Relaxed surfaces of P3Zr6S6In2 (R-3)

Miller indices refer to the conventional cell with roughly a = 6.4 Å, c = 31.6 Å. A slab's termination, or an adsorbate's site, needn't be the most stable one. Unless it was free, the lattice is the bulk crystal's, which may come from another functional.

A (0001) slab with H added as an adsorbate (1 H, 2 In, 3 P, 6 S and 6 Zr atoms), relaxed in r2SCAN with the first 10 atoms held:
18
Lattice="6.4236 0 0 -3.2118 5.563 0 0 0 25.4575" pbc="T T F"
In 0 0 6.582
S 4.316 0 8.474
S 1.054 1.825 8.474
S -2.158 3.738 8.474
Zr 2.195 0.001 9.993
Zr 5.326 1.9 9.993
Zr 2.115 3.662 9.993
P 0 0 11.479
P 3.212 1.854 11.48
P 0 3.709 11.478
Zr 0.969 2.019 13.08
Zr -1.948 3.715 13.08
Zr 0.979 5.393 13.08
H 0 3.709 13.65
S 2.058 0.133 14.566
S 5.28 1.716 14.566
S 2.298 3.715 14.566
In 0 0 16.497

A (0001) slab (2 In, 3 P, 6 S and 6 Zr atoms), relaxed in r2SCAN with the first 10 atoms held:
17
Lattice="6.4236 0 0 -3.2118 5.563 0 0 0 25.4575" pbc="T T F"
In 0 0 6.582
S 4.316 0 8.474
S 1.054 1.825 8.474
S -2.158 3.738 8.474
Zr 2.195 0.001 9.993
Zr 5.326 1.9 9.993
Zr 2.115 3.662 9.993
P 0 0 11.479
P 3.212 1.854 11.48
P 0 3.709 11.478
Zr 4.216 0 12.968
Zr 1.104 1.912 12.968
Zr -2.108 3.651 12.967
S 2.104 0 14.484
S -1.052 1.822 14.483
S 2.16 3.741 14.484
In 0 0 16.381
